Relaxed structures: amorphous SiO2/HfO2 with an oxide layer of 50% Al and 50% Ti

Each slab has the added oxide between SiO2 below and HfO2 above. Learned potentials melted, quenched and relaxed it. DFT then relaxed only its middle, for up to 12 steps.

A slab (Al4Hf24O110Si24Ti4), relaxed in r2SCAN:
166
Lattice="10.5 0 0 0 10.5 0 0 0 29" pbc="T T F"
O 8.882 0.385 5.157
O 0.942 1.291 5.251
O 3.593 0.827 5.384
O 0.524 9.231 5.38
O 6.196 0.616 5.47
O 0.556 6.672 5.612
Si 10.387 0.167 5.737
O 2.601 3.229 5.893
Si 7.65 1.052 6.003
Si 2.325 1.642 5.993
O 7.774 2.646 5.95
O 9.667 4.363 6.108
O 2.803 8.039 6.116
Si 1.197 8.036 6.232
O 5.389 7.23 6.299
Si 4.857 0.524 6.368
O 7.023 5.058 6.373
Si 8.195 3.984 6.729
O 4.294 5.002 6.704
Si 0.125 5.529 6.678
Si 5.708 5.776 6.961
Si 4.173 8.086 6.977
Si 2.924 4.26 7.108
O 4.696 9.592 7.069
O 10.269 0.291 7.347
O 1.544 5.079 7.338
O 7.701 0.554 7.555
O 2.305 1.253 7.596
O 4.858 1.587 7.626
O 9.619 6.216 7.772
O 0.794 8.129 7.83
O 8.339 3.732 8.326
O 8.791 8.791 8.252
Si 8.999 10.402 8.258
Si 3.509 1.893 8.503
O 3.242 3.494 8.513
O 5.988 5.991 8.549
O 3.883 7.493 8.471
Si 9.894 7.629 8.508
Si 4.976 6.825 9.493
O 9.153 0.289 9.822
Si 8.373 3.565 9.947
O 3.707 1.542 10.011
O 9.933 7.354 10.093
O 5.834 7.995 10.221
O 7.525 2.201 10.37
O 9.888 3.477 10.51
O 4.286 5.83 10.56
O 7.593 4.782 10.74
O 1.889 6.71 10.686
Si 8.091 0.797 10.948
Si 0.412 6.906 11.273
O 4.415 9.997 11.27
O 7.021 10.111 11.302
Si 2.924 5.652 11.42
Si 5.736 9.106 11.378
Si 3.721 0.947 11.484
O 2.227 4.192 11.462
O 2.151 0.632 11.805
Al 0.515 3.951 11.757
O 0.002 5.637 12.206
O 8.896 1.099 12.33
O 0.341 8.094 12.403
Ti 7.358 5.036 12.513
O 4.527 1.846 12.556
O 5.452 8.24 12.757
O 3.125 6.18 12.926
Hf 1.374 9.785 12.926
O 5.711 4.598 13.095
O 8.223 6.654 13.064
O 0.231 2.889 13.194
O 8.222 3.586 13.183
Si 9.193 2.308 13.385
O 3.056 9.232 13.66
Ti 9.731 7.088 13.924
Si 4.466 8.57 14.002
Hf 4.679 3.178 14.067
O 0.598 0.448 14.201
O 2.902 2.244 14.647
Al 2.928 6.082 14.62
O 9.836 8.686 14.717
O 9.05 1.732 14.882
O 5.422 9.52 14.921
Ti 1.197 2.246 15.048
O 1.231 6.389 15.066
O 4.011 7.434 15.137
O 3.768 4.655 15.213
O 6.967 7.283 15.31
O 9.345 5.836 15.417
Si 6.661 8.788 15.687
Hf 9.784 0.052 15.765
O 5.838 3.059 15.766
O 0.807 3.915 15.809
O 7.771 9.904 15.928
Si 0.322 5.42 16.042
O 0.817 1.174 16.486
Hf 7.706 6.179 16.887
Ti 7.028 2.718 17.22
O 8.307 4.198 17.224
Hf 4.392 4.374 17.188
O 8.74 7.786 17.22
O 3.024 6.107 17.307
O 5.639 6.091 17.29
Hf 4.324 7.728 17.256
O 6.108 8.781 17.299
O 8.486 1.11 17.407
O 3.332 9.744 17.379
O 3.332 2.5 17.461
Al 4.152 0.883 17.626
O 5.912 0.971 17.586
O 0.245 5.73 17.669
Al 7.213 10.272 17.686
O 10.487 9.764 18.123
O 5.96 3.608 18.24
O 0.176 2.725 18.478
Hf 9.524 8.096 18.932
Hf 9.733 1.047 19.016
Hf 9.545 4.342 18.977
Hf 2.15 9.653 19.123
Hf 2.137 2.683 19.2
O 3.591 4.432 19.162
Hf 2.134 6.085 19.158
O 8.313 6.164 19.188
O 3.689 7.849 19.155
O 8.029 9.679 19.22
O 3.645 0.84 19.31
O 8.247 2.668 19.424
O 1.062 7.831 19.391
O 1.216 0.852 19.709
O 1.085 4.513 19.776
O 5.603 6.152 20.51
O 5.575 9.639 20.535
O 5.558 2.632 20.618
O 9.07 0.811 20.966
O 9.028 4.466 20.983
O 9.014 7.961 20.96
O 3.046 9.54 21.043
Hf 4.649 0.89 21.101
O 3.077 2.687 21.066
Hf 4.633 4.4 21.052
O 3.102 6.179 21.059
Hf 4.63 7.887 21.084
Hf 7.529 2.649 21.342
Hf 7.528 6.153 21.341
Hf 7.529 9.65 21.345
O 6.639 0.9 21.967
O 0.614 2.64 21.998
O 6.641 4.401 21.96
O 0.613 6.146 22.001
O 6.638 7.9 21.968
O 0.613 9.644 22.01
Hf 10.051 0.898 22.714
Hf 10.053 4.399 22.702
Hf 10.051 7.899 22.71
O 3.691 0.896 22.888
Hf 2.365 2.645 22.935
O 3.693 4.4 22.886
Hf 2.366 6.147 22.937
O 3.695 7.899 22.898
Hf 2.366 9.644 22.94
O 8.837 2.648 23.061
O 8.835 6.143 23.057
O 8.834 9.644 23.067
O 1.325 0.899 23.784
O 1.326 4.394 23.774
O 1.325 7.893 23.782

A slab (Al4Hf24O110Si24Ti4), relaxed in r2SCAN:
166
Lattice="10.5 0 0 0 10.5 0 0 0 28" pbc="T T F"
O 8.595 2.858 5.035
O 0.786 3.398 5.212
O 10.207 0.818 5.3
O 5.875 2.416 5.357
O 2.65 5.409 5.374
O 3.262 2.797 5.51
Si 10.053 2.413 5.638
O 3.583 8.041 5.584
O 1.741 9.798 5.576
O 4.184 0.282 5.796
Si 7.246 3.088 5.937
Si 2.167 3.931 5.915
Si 4.482 1.883 6.041
O 9.866 8.601 5.994
O 5.073 6.066 6.148
Si 0.245 10.005 6.11
O 7.181 4.684 6.219
Si 3.532 6.531 6.188
O 7.477 7.368 6.185
Si 3.209 9.513 6.171
Si 6.567 6.095 6.722
Si 8.673 8.107 7.018
O 10.048 2.59 7.248
O 7.49 2.323 7.346
O 2.063 4.099 7.549
O 4.572 2.184 7.63
O 2.935 6.519 7.708
O 0.291 10.341 7.7
O 3.147 9.309 7.774
O 8.343 9.506 7.813
Si 8.811 2.454 8.268
O 6.499 6.269 8.343
O 8.938 7.068 8.287
Si 2.335 5.307 8.62
Si 9.527 10.202 8.71
O 5.461 0.153 8.835
Si 4.64 1.58 9.109
Si 4.019 9.826 9.052
O 8.998 1.139 9.169
O 8.572 3.62 9.348
Si 7.675 6.817 9.312
O 1.039 5.748 9.454
O 3.296 0.71 9.567
O 3.483 4.824 9.639
O 7.109 8.198 9.931
O 9.95 9.334 10.008
O 4.914 2.714 10.233
O 4.449 8.719 10.169
O 7.919 5.794 10.519
Si 3.785 3.774 10.832
Si 8.556 4.33 10.799
Si 5.928 8.721 10.88
O 1.007 0.558 10.974
Si 0.552 5.794 10.999
O 2.421 2.902 11.064
O 10.089 4.522 11.262
Si 10.328 10.043 11.418
O 10.363 7.137 11.502
O 6.375 10.152 11.528
O 8.974 0.344 11.82
Si 1.651 1.743 11.857
O 7.687 3.576 11.954
O 1.829 5.918 12.032
O 4.174 4.587 12.157
O 5.875 7.718 12.162
Si 7.585 0.046 12.541
O 0.374 2.368 12.634
Al 1.033 7.522 12.802
O 0.323 9.225 12.763
O 2.568 1.06 13.016
Al 3.31 5.851 13.05
O 7.101 1.371 13.328
O 2.934 7.692 13.333
Si 7.505 2.944 13.442
O 7.849 9.141 13.437
Si 6.751 7.89 13.525
O 7.46 6.532 13.957
Ti 10.251 2.119 14.28
O 8.856 3.248 14.308
O 9.472 0.529 14.491
O 6.439 3.63 14.461
O 2.322 5.352 14.542
O 4.752 5.737 14.461
O 0.427 7.279 14.494
O 5.7 8.38 14.653
Ti 2.788 1.163 14.795
O 3.848 2.654 14.774
Al 6.484 5.361 14.781
Ti 3.885 8.422 14.767
Hf 9.991 9.17 14.91
O 3.845 10.176 15.033
O 1.262 2.536 15.258
Ti 3.745 4.339 15.313
O 1.255 10.112 15.296
Hf 1.377 6.384 16.096
O 3.155 7.701 16.328
O 7.04 5.282 16.472
O 8.575 8.985 16.457
O 4.879 4.196 16.797
O 0.074 4.894 16.795
O 5.476 1.22 16.914
O 2.687 1.299 16.935
O 7.885 1.373 16.913
O 2.548 4.707 16.862
O 0.485 8.225 16.9
Hf 6.599 3.028 17.078
O 0.149 1.261 17.25
Hf 1.407 2.986 17.291
O 5.931 8.152 17.257
Hf 1.458 10.122 17.289
Hf 6.875 10.077 17.274
Al 6.71 6.594 17.584
O 8.168 3.383 18.336
Hf 4.177 1.217 18.432
O 8.259 6.693 18.352
Hf 4.169 8.069 18.414
Hf 9.528 8.338 18.394
O 3.103 9.796 18.399
Hf 9.158 1.477 18.497
Hf 3.923 4.742 18.537
Hf 9.489 5.004 18.478
O 2.901 2.965 18.74
O 3.008 6.52 18.672
O 8.232 10.072 18.745
O 5.541 2.951 18.881
O 0.148 3.163 18.917
O 5.53 6.254 18.862
O 5.551 10.098 18.919
O 0.176 6.581 18.982
O 0.307 9.896 18.956
O 4.346 1.26 20.582
O 9.597 1.266 20.576
O 4.343 4.764 20.579
O 9.591 4.766 20.577
O 4.345 8.264 20.582
O 9.594 8.258 20.579
O 1.622 1.259 20.778
O 6.874 1.26 20.768
O 1.62 4.761 20.782
O 6.87 4.761 20.77
O 1.622 8.254 20.78
O 6.872 8.261 20.77
Hf 0.507 3.01 21.063
Hf 5.756 3.01 21.06
Hf 0.506 6.507 21.069
Hf 5.756 6.51 21.059
Hf 0.509 10.008 21.063
Hf 5.755 10.011 21.064
Hf 3.093 1.258 22.167
Hf 8.343 1.26 22.159
Hf 3.094 4.758 22.168
Hf 8.34 4.76 22.161
Hf 3.093 8.257 22.169
Hf 8.341 8.259 22.161
O 4.386 3.009 22.533
O 9.634 3.012 22.532
O 4.389 6.51 22.536
O 9.635 6.509 22.541
O 4.387 10.012 22.539
O 9.635 10.013 22.53
O 1.945 3.009 22.594
O 7.193 3.01 22.587
O 1.947 6.507 22.6
O 7.194 6.511 22.585
O 1.945 10.006 22.592
O 7.194 10.011 22.587

A slab (Al4Hf24O110Si24Ti4), relaxed in r2SCAN:
166
Lattice="10.5 0 0 0 10.5 0 0 0 29" pbc="T T F"
O 2.804 2.815 5.441
O 8.186 3.61 5.423
O 5.684 2.677 5.589
O 4.209 0.537 5.652
O 9.304 6.249 5.679
O 7.726 0.898 5.807
O 0.268 4.088 5.762
O 0.856 7.983 5.864
Si 4.201 2.12 6.014
Si 7.235 2.443 6.097
Si 9.264 4.665 6.096
O 8.827 8.846 6.105
O 6.186 9.282 6.085
O 3.549 8.567 6.172
Si 1.425 3.113 6.333
Si 9.853 7.605 6.415
Si 4.667 9.713 6.473
Si 7.643 9.903 6.498
O 0.707 1.694 6.727
Si 2.077 8.446 6.848
O 1.689 9.894 7.452
O 4.124 2.274 7.62
O 7.365 2.613 7.719
O 1.978 3.761 7.718
O 8.797 4.752 7.65
Si 0.971 0.713 8.01
O 10.065 7.369 8.042
O 2.145 7.383 8.08
O 4.688 10.034 8.062
O 7.71 10.076 8.109
Si 2.926 2.761 8.587
Si 7.881 3.848 8.637
O 10.11 0.345 8.772
O 1.993 1.491 9.017
Si 0.854 7.152 9.045
O 6.54 4.396 9.382
Si 8.685 10.4 9.36
O 0.608 5.574 9.494
Si 4.77 9.915 9.661
O 3.334 3.675 9.811
O 9.047 3.855 9.818
O 9.032 9.004 10.057
O 7.899 1.085 10.157
O 5.288 8.53 10.27
O 4.306 0.621 10.502
Si 9.964 5.029 10.529
O 1.185 7.793 10.484
Si 6.305 4.5 11.002
O 9.143 6.412 10.952
Si 3.339 4.237 11.308
O 6.103 6.085 11.266
Si 8.941 8.02 11.346
O 2.849 5.766 11.435
Si 7.628 1.817 11.614
O 7.378 3.466 11.646
Si 5.966 7.67 11.578
O 4.918 3.908 11.656
O 0.146 4.313 11.828
Si 1.982 7.154 11.796
O 7.412 8.241 11.771
O 2.975 8.367 12.093
O 6.278 1.234 12.229
O 2.686 3.161 12.342
O 8.929 1.374 12.42
O 9.808 8.626 12.511
Hf 4.413 1.571 12.593
O 5.244 7.963 12.973
O 1.156 6.879 13.12
Ti 1.017 3.706 13.343
O 3.922 10.355 13.27
Si 3.889 8.764 13.377
O 0.345 2.152 13.87
Al 10.474 7.927 13.918
Si 9.309 1.554 13.98
O 4.683 2.142 14.421
O 8.344 2.699 14.573
O 0.5 4.856 14.611
O 3.464 8.292 14.845
O 9.144 0.246 14.863
O 9.328 7.063 14.913
O 2.837 3.672 15.117
O 0.711 9.113 15.059
Si 4.139 2.858 15.754
Ti 9.444 5.621 15.916
Al 2.135 8.485 15.899
O 5.38 3.928 16.131
O 7.886 4.876 16.074
Al 10.21 10.195 16.094
Hf 7.37 2.917 16.23
Hf 1.898 4.983 16.281
O 6.363 1.212 16.374
O 1.431 6.931 16.407
O 0.402 1.159 16.783
O 0.169 4.327 16.904
O 3.828 1.948 17.121
O 1.9 9.217 17.474
O 9.648 9.42 17.629
O 3.187 4.313 17.684
O 8.715 2.659 17.815
O 9.458 6.317 17.815
O 6.664 6.456 17.805
O 4.173 6.654 17.802
O 6.904 9.661 17.753
O 4.433 9.815 17.859
Ti 5.665 0.822 17.951
Hf 5.359 4.862 18.017
O 6.006 2.861 18.315
Hf 0.43 7.872 18.263
Hf 5.642 8.163 18.258
Ti 0.166 1.685 18.427
Al 0.043 4.697 18.61
O 1.243 5.928 18.843
O 1.063 3.254 18.993
O 1.78 0.975 19.137
Hf 3.074 2.699 19.075
Hf 2.952 9.846 19.243
Hf 8.256 9.768 19.257
Hf 8.05 6.349 19.37
O 6.967 0.907 19.479
Hf 7.672 2.842 19.515
Hf 3.033 6.439 19.454
O 6.818 4.737 19.585
O 4.247 1.108 19.735
O 7.029 8.109 19.735
O 1.813 8.168 19.708
O 9.538 0.985 19.768
O 4.136 4.606 19.832
O 9.336 4.569 19.844
O 9.555 8.031 19.819
O 4.328 8.116 19.864
O 3.08 2.818 21.49
O 8.331 2.826 21.493
O 3.086 6.324 21.489
O 8.334 6.322 21.494
O 3.084 9.829 21.493
O 8.335 9.823 21.494
O 0.359 2.824 21.689
O 5.609 2.821 21.687
O 0.362 6.322 21.683
O 5.612 6.324 21.69
O 0.361 9.823 21.691
O 5.613 9.823 21.684
Hf 4.495 1.072 21.977
Hf 9.747 1.072 21.977
Hf 4.498 4.572 21.973
Hf 9.745 4.573 21.977
Hf 4.499 8.074 21.975
Hf 9.747 8.072 21.977
Hf 1.833 2.821 23.076
Hf 7.08 2.822 23.077
Hf 1.833 6.321 23.072
Hf 7.084 6.322 23.08
Hf 1.833 9.822 23.078
Hf 7.082 9.822 23.077
O 8.374 1.075 23.448
O 3.127 4.572 23.443
O 3.127 8.074 23.444
O 0.684 1.073 23.504
O 3.126 1.074 23.453
O 5.933 1.072 23.503
O 0.686 4.575 23.502
O 5.935 4.572 23.502
O 8.377 4.574 23.452
O 0.686 8.07 23.503
O 5.936 8.076 23.505
O 8.377 8.072 23.45

A slab (Al4Hf24O110Si24Ti4), relaxed in r2SCAN:
166
Lattice="10.5 0 0 0 10.5 0 0 0 29" pbc="T T F"
O 7.322 1.73 5.395
O 6.641 9.567 5.475
O 9.236 10.458 5.504
O 0.609 8.67 5.62
O 7.77 4.581 5.713
O 7.495 7.1 5.661
Si 7.697 0.242 5.947
O 1.306 0.767 5.864
O 10.034 6.24 5.926
O 2.22 6.694 6.121
O 4.83 7.526 6.063
Si 6.352 8.117 6.207
Si 0.179 10.134 6.158
O 3.028 2.708 6.334
Si 7.357 3.101 6.302
Si 8.454 5.959 6.303
O 4.219 4.967 6.423
Si 0.727 7.261 6.421
Si 3.73 6.478 6.687
O 5.844 3.1 6.919
Si 1.938 1.7 7.036
Si 4.263 3.494 7.09
O 8.655 2.882 7.23
O 7.672 0.173 7.582
O 0.671 2.4 7.837
O 6.643 8.289 7.79
O 0.143 10.117 7.789
O 8.443 6.073 7.936
O 0.541 7.594 8.021
O 2.887 0.908 8.122
O 3.634 6.554 8.285
Si 9.725 2.888 8.418
Si 7.491 9.409 8.591
O 3.903 3.24 8.682
Si 0.024 8.908 8.869
O 10.012 4.357 9.052
O 8.929 8.822 9.087
Si 3.661 1.747 9.312
Si 8.994 5.569 9.4
O 4.991 0.955 9.707
O 9.406 1.973 9.75
Si 3.451 6.787 9.846
O 6.824 9.775 9.995
O 0.943 8.754 10.143
O 3.722 8.338 10.219
O 9.857 6.58 10.345
O 7.774 5.126 10.387
O 1.984 6.422 10.535
O 4.525 5.83 10.564
O 2.868 1.931 10.689
Si 5.852 0.22 10.868
Si 0.677 7.295 10.892
Si 10.151 1.808 11.19
O 0.2 0.28 11.28
O 0.736 2.969 11.501
O 6.631 1.258 11.803
Si 3.801 8.747 11.802
Si 2.312 2.82 11.912
O 5.044 9.764 11.92
Si 7.48 5.286 11.997
O 3.082 4.203 12.158
O 2.481 9.594 12.224
Ti 4.343 5.5 12.328
O 0.395 8.027 12.339
Si 0.86 9.647 12.296
O 7.543 6.853 12.425
O 9.141 1.959 12.475
O 5.999 4.777 12.455
O 3.957 7.361 12.643
O 8.552 4.508 12.915
Al 7.825 0.834 12.957
O 7.982 9.657 13.141
O 2.432 1.993 13.296
O 0.482 10.315 13.732
Al 8.837 3.091 13.925
Hf 7.506 8.028 13.941
O 1.227 5.172 14.051
Ti 1.702 0.907 14.538
O 8.076 1.546 14.602
O 4.115 5.509 14.692
Al 10.106 5.484 14.822
O 5.72 7.779 14.771
O 9.057 7.04 14.993
O 9.47 3.96 15.243
Ti 2.289 5.478 15.412
Si 4.537 6.927 15.43
O 2.83 10.313 15.353
O 2.98 7.456 15.598
O 0.911 1.877 15.862
O 8.176 9.203 15.981
Al 7.974 0.553 16.111
O 0.63 6.138 16.145
O 0.284 8.89 16.136
Si 9.409 8.112 16.262
O 6.407 1.109 16.649
Hf 2.146 9.078 16.735
O 4.98 6.69 16.99
O 2.325 4.593 17.222
O 9.091 0.862 17.54
Hf 0.437 1.888 17.738
O 9.405 7.227 17.673
O 4.828 3.818 17.832
O 7.297 3.881 17.843
O 3.927 9.798 17.865
O 10.202 3.844 18.043
O 1.418 0.054 18.069
Hf 0.715 5.698 18.093
O 1.911 7.471 18.103
Hf 6.056 2.196 18.191
Hf 6.026 5.508 18.281
Ti 5.637 8.982 18.317
O 6.859 7.527 18.389
O 6.748 10.266 18.799
O 2.075 2.285 18.96
Hf 3.247 3.891 19.046
Hf 2.925 0.34 19.396
Hf 8.674 3.812 19.374
Hf 8.558 0.412 19.52
Hf 8.516 7.245 19.523
O 4.526 1.887 19.642
O 7.457 2.146 19.65
O 2.083 5.432 19.649
O 7.493 5.472 19.731
O 4.625 5.638 19.741
O 9.946 1.931 19.818
O 9.941 5.716 19.803
Hf 2.955 7.315 19.782
O 4.87 8.582 19.854
O 9.342 9.071 19.887
O 2.433 9.127 20.189
O 1.18 0.282 21.492
O 6.429 0.282 21.481
O 1.178 3.78 21.488
O 6.427 3.785 21.482
O 1.18 7.285 21.487
O 6.428 7.281 21.48
O 3.901 0.285 21.674
O 9.154 0.283 21.682
O 3.897 3.783 21.673
O 9.152 3.784 21.681
O 3.902 7.283 21.681
O 9.15 7.286 21.676
Hf 5.017 2.035 21.961
Hf 10.269 2.034 21.973
Hf 5.015 5.532 21.963
Hf 10.265 5.536 21.967
Hf 5.018 9.035 21.961
Hf 10.27 9.033 21.972
Hf 2.436 0.282 23.073
Hf 7.681 0.281 23.068
Hf 2.431 3.781 23.071
Hf 7.678 3.783 23.068
Hf 2.431 7.283 23.072
Hf 7.678 7.282 23.066
O 1.137 2.034 23.449
O 6.385 2.035 23.435
O 1.134 5.537 23.44
O 6.381 5.534 23.438
O 1.139 9.032 23.447
O 6.386 9.034 23.436
O 3.581 2.033 23.49
O 8.826 2.033 23.494
O 3.576 5.529 23.492
O 8.824 5.535 23.491
O 3.582 9.036 23.491
O 8.827 9.031 23.494

A slab (Al4Hf24O110Si24Ti4), relaxed in r2SCAN:
166
Lattice="10.5 0 0 0 10.5 0 0 0 29" pbc="T T F"
O 9.89 1.242 5.344
O 2.17 0.05 5.385
O 4.675 0.869 5.41
O 7.197 1.579 5.587
O 4.207 8.718 5.746
O 5.341 3.475 5.865
Si 0.76 0.581 6.037
Si 3.661 10.243 6.014
Si 5.706 1.906 6.13
O 4.379 6.017 6.124
O 2.787 3.875 6.226
Si 8.631 1.666 6.337
Si 4.265 4.461 6.579
Si 4.683 7.5 6.737
O 0.191 9.733 6.744
O 8.65 3.185 6.926
O 0.354 4.46 6.895
O 1.183 1.843 6.962
O 6.298 7.531 6.998
Si 1.56 3.396 7.174
O 8.454 5.859 7.301
Si 9.352 4.511 7.53
O 8.646 0.603 7.579
O 3.704 10.429 7.64
O 5.608 1.663 7.747
Si 7.62 7.162 7.885
O 8.622 8.437 7.882
Si 9.533 9.768 7.886
O 3.813 7.754 8.092
O 4.452 4.374 8.203
Si 4.726 0.668 8.67
O 2.054 3.38 8.719
O 9.582 4.357 9.126
O 2.588 5.756 9.218
O 10.336 9.994 9.241
Si 3.224 4.299 9.308
O 6.877 6.832 9.273
Si 3.168 7.221 9.428
O 5.819 10.325 9.605
O 3.749 1.274 9.818
O 1.824 8.026 9.874
Si 9.63 5.088 10.609
O 4.225 7.288 10.617
O 3.463 3.887 10.842
Si 0.18 10.062 10.786
O 0.484 5.96 10.925
Si 7.016 6.863 10.879
O 8.517 6.226 11
O 1.708 0.069 11.078
Si 3.211 0.596 11.178
Si 1.01 7.45 11.176
Si 5.967 9.909 11.195
O 6.667 8.433 11.327
O 9.636 0.562 11.463
O 10.419 8.6 11.455
O 4.21 9.781 11.514
O 9.611 3.836 11.6
O 6.058 5.894 11.738
Al 3.837 8.081 12.073
O 6.384 0.414 12.34
O 3.396 1.663 12.373
Si 3.448 3.347 12.377
O 2.132 7.561 12.377
O 4.889 3.81 12.933
Si 6.107 4.912 13.046
Si 9.417 0.667 13.053
Si 9.037 3.635 13.117
O 7.57 4.269 13.075
O 2.067 3.488 13.23
O 8.642 2.062 13.315
O 4.114 8.039 13.75
O 0.317 0.586 13.847
O 8.456 10.164 13.844
Al 6.926 0.649 14.099
O 10.148 4.075 14.159
Al 2.434 7.211 14.189
Al 1.291 4.748 14.385
O 2.979 5.558 14.421
O 5.953 5.689 14.402
O 0.723 6.555 14.385
Hf 2.055 1.468 14.631
O 3.081 10.393 14.824
O 6.252 2.102 14.976
O 8.493 6.429 15.251
O 6.007 10.179 15.281
O 3.338 2.718 15.438
Hf 4.405 9.048 15.541
O 10.069 8.713 15.737
Ti 9.819 0.013 15.812
Ti 10.051 6.931 15.805
Ti 5.023 2.991 15.945
O 2.794 7.684 15.91
O 8.251 0.77 16.102
O 0.812 1.292 16.195
O 1.433 4.633 16.192
Hf 6.85 5.79 16.174
O 5.869 7.655 16.203
Hf 3.251 5.775 16.496
O 4.959 4.751 16.56
O 7.533 3.975 16.831
Hf 6.505 0.694 17.198
O 5.043 2.101 17.517
O 10.016 6.182 17.61
O 4.758 9.726 17.621
O 9.994 10.301 17.763
O 9.821 3.029 17.929
O 4.396 6.808 17.98
Hf 0.683 4.556 18.108
O 7.407 6.696 18.132
Si 8.168 3.302 18.183
Hf 5.988 8.049 18.182
Hf 0.708 1.381 18.287
O 2.279 5.696 18.326
O 2.358 0.438 18.525
O 7.589 1.817 18.501
O 7.239 9.69 18.469
O 2.057 3.039 18.851
O 7.991 4.412 19.338
Hf 8.919 6.195 19.457
Hf 3.624 9.896 19.474
Hf 8.979 9.97 19.467
Ti 3.779 2.876 19.594
Hf 3.345 6.687 19.63
O 2.383 8.345 19.631
O 4.445 4.5 19.896
O 10.48 5.007 19.947
O 9.617 8.162 19.887
O 10.223 0.991 19.997
O 4.604 1.224 20.013
O 4.994 8.19 20.002
O 3.63 2.912 21.636
O 8.881 2.906 21.632
O 3.623 6.421 21.64
O 8.874 6.416 21.632
O 3.621 9.919 21.637
O 8.871 9.916 21.63
O 0.908 2.913 21.824
O 6.157 2.914 21.824
O 0.901 6.415 21.831
O 6.149 6.416 21.833
O 0.899 9.917 21.831
O 6.148 9.915 21.832
Hf 5.036 1.166 22.119
Hf 10.286 1.165 22.116
Hf 5.041 4.663 22.12
Hf 10.292 4.661 22.115
Hf 5.034 8.167 22.125
Hf 10.286 8.166 22.117
Hf 2.373 2.913 23.218
Hf 7.625 2.911 23.215
Hf 2.372 6.416 23.221
Hf 7.624 6.413 23.217
Hf 2.369 9.917 23.221
Hf 7.622 9.914 23.217
O 1.222 1.169 23.646
O 3.664 1.166 23.593
O 6.474 1.167 23.645
O 8.915 1.16 23.59
O 1.228 4.663 23.644
O 3.668 4.665 23.589
O 6.48 4.662 23.645
O 8.919 4.66 23.583
O 1.222 8.166 23.644
O 3.663 8.171 23.597
O 6.475 8.165 23.647
O 8.915 8.166 23.587
